Relaxed crystal structures

Ag2UW2O10 (Pnma), relaxed in r2SCAN:
{"group": "Pnma", "cell": {"a": 8.653, "b": 7.569, "c": 12.351}, "sites": [["Ag", "4c", 0.1686, 0.25, 0.1973], ["Ag", "4c", 0.3107, 0.25, 0.6854], ["U", "4c", 0.477, 0.25, 0.9999], ["W", "8d", 0.1507, 0.5003, 0.9187], ["O", "4c", 0.1834, 0.25, 0.9522], ["O", "4c", 0.3575, 0.25, 0.4256], ["O", "4c", 0.4645, 0.25, 0.147], ["O", "4c", 0.4948, 0.25, 0.8543], ["O", "8d", 0.0614, 0.518, 0.0927], ["O", "8d", 0.1518, 0.0219, 0.494], ["O", "8d", 0.213, 0.0097, 0.7845]]}

K2UW2O10 (Pnma), relaxed in r2SCAN:
{"group": "Pnma", "cell": {"a": 8.611, "b": 7.605, "c": 14.249}, "sites": [["K", "4c", 0.1406, 0.25, 0.2137], ["K", "4c", 0.3069, 0.25, 0.6962], ["U", "4c", 0.4684, 0.25, 0.9984], ["W", "8d", 0.1451, 0.5008, 0.9272], ["O", "4c", 0.186, 0.25, 0.9566], ["O", "4c", 0.3672, 0.25, 0.4284], ["O", "4c", 0.432, 0.25, 0.1237], ["O", "4c", 0.5035, 0.25, 0.8734], ["O", "8d", 0.0662, 0.5244, 0.0769], ["O", "8d", 0.1503, 0.0281, 0.4845], ["O", "8d", 0.1898, 0.012, 0.8082]]}

Li2UW2O10 (P-1), relaxed in r2SCAN:
{"group": "P-1", "cell": {"a": 5.567, "b": 5.631, "c": 8.11, "alpha": 112.9, "beta": 103.23, "gamma": 96.83}, "sites": [["U", "1a", 0, 0, 0], ["W", "2i", 0.8801, 0.7039, 0.3238], ["Li", "2i", 0.5384, 0.2538, 0.4122], ["O", "2i", -0.0352, 0.4001, 0.2054], ["O", "2i", 0.7871, 0.7994, 0.1331], ["O", "2i", 0.1758, 0.8835, 0.5109], ["O", "2i", 0.632, 0.5967, 0.3987], ["O", "2i", 0.2882, 0.0272, 0.1702]]}

Li2UMo2O10 (P-1), relaxed in r2SCAN:
{"group": "P-1", "cell": {"a": 5.389, "b": 5.813, "c": 8.242, "alpha": 108.11, "beta": 100.44, "gamma": 104.58}, "sites": [["U", "1a", 0, 0, 0], ["Mo", "2i", 0.9187, 0.6543, 0.3052], ["Li", "2i", 0.4769, 0.2148, 0.4263], ["O", "2i", 0.9769, 0.3748, 0.1757], ["O", "2i", 0.7914, 0.793, 0.1561], ["O", "2i", 0.2214, 0.8726, 0.4557], ["O", "2i", 0.6955, 0.5682, 0.4222], ["O", "2i", 0.3101, 0.0608, 0.1592]]}

La2Th2UO10 (R-3m), relaxed in r2SCAN:
{"group": "R-3m", "cell": {"a": 3.96, "c": 48.1}, "sites": [["U", "3a", 0, 0, 0], ["Th", "6c", 0, 0, 0.2002], ["La", "6c", 0, 0, 0.4003], ["O", "6c", 0, 0, 0.0406], ["O", "6c", 0, 0, 0.15], ["O", "6c", 0, 0, 0.2519], ["O", "6c", 0, 0, 0.3439], ["O", "6c", 0, 0, 0.4503]]}

Sm2Th2UO10 (R-3m), relaxed in r2SCAN:
{"group": "R-3m", "cell": {"a": 3.917, "c": 47.174}, "sites": [["U", "3a", 0, 0, 0], ["Th", "6c", 0, 0, 0.2013], ["Sm", "6c", 0, 0, 0.3996], ["O", "6c", 0, 0, 0.0414], ["O", "6c", 0, 0, 0.1496], ["O", "6c", 0, 0, 0.254], ["O", "6c", 0, 0, 0.3447], ["O", "6c", 0, 0, 0.4486]]}

Y2Th2UO10 (R-3m), relaxed in r2SCAN:
{"group": "R-3m", "cell": {"a": 3.892, "c": 46.503}, "sites": [["U", "3a", 0, 0, 0], ["Th", "6c", 0, 0, 0.2021], ["Y", "6c", 0, 0, 0.3992], ["O", "6c", 0, 0, 0.0419], ["O", "6c", 0, 0, 0.1492], ["O", "6c", 0, 0, 0.2554], ["O", "6c", 0, 0, 0.3453], ["O", "6c", 0, 0, 0.4472]]}

Gd2Th2UO10 (R-3m), relaxed in r2SCAN:
{"group": "R-3m", "cell": {"a": 3.907, "c": 46.922}, "sites": [["U", "3a", 0, 0, 0], ["Th", "6c", 0, 0, 0.2016], ["Gd", "6c", 0, 0, 0.3995], ["O", "6c", 0, 0, 0.0416], ["O", "6c", 0, 0, 0.1494], ["O", "6c", 0, 0, 0.2544], ["O", "6c", 0, 0, 0.3448], ["O", "6c", 0, 0, 0.448]]}

Ce2Y2UO10 (R-3m), relaxed in r2SCAN:
{"group": "R-3m", "cell": {"a": 3.836, "c": 46.026}, "sites": [["U", "3a", 0, 0, 0], ["Ce", "6c", 0, 0, 0.2008], ["Y", "6c", 0, 0, 0.4009], ["O", "6c", 0, 0, 0.0427], ["O", "6c", 0, 0, 0.1497], ["O", "6c", 0, 0, 0.2533], ["O", "6c", 0, 0, 0.3456], ["O", "6c", 0, 0, 0.4493]]}

Gd2Th2UO10 (C2/m), relaxed in r2SCAN:
{"group": "C2/m", "cell": {"a": 12.166, "b": 5.478, "c": 8.646, "beta": 134.94}, "sites": [["U", "2a", 0, 0, 0], ["Gd", "4i", 0.3994, 0, 0.202], ["Th", "4i", 0.1995, 0, 0.6033], ["O", "8j", 0.1857, 0.2355, 0.0893], ["O", "8j", 0.0982, 0.2358, 0.2877], ["O", "4h", 0, 0.2497, 0.5]]}

Gd2Th2UO10 (Immm), relaxed in r2SCAN:
{"group": "Immm", "cell": {"a": 3.889, "b": 19.17, "c": 5.478}, "sites": [["U", "2a", 0, 0, 0], ["Th", "4g", 0, 0.1991, 0], ["Gd", "4g", 0, 0.4034, 0], ["O", "4j", 0.5, 0, 0.2265], ["O", "8l", 0, 0.0894, 0.2382], ["O", "8l", 0, 0.3023, 0.2483]]}
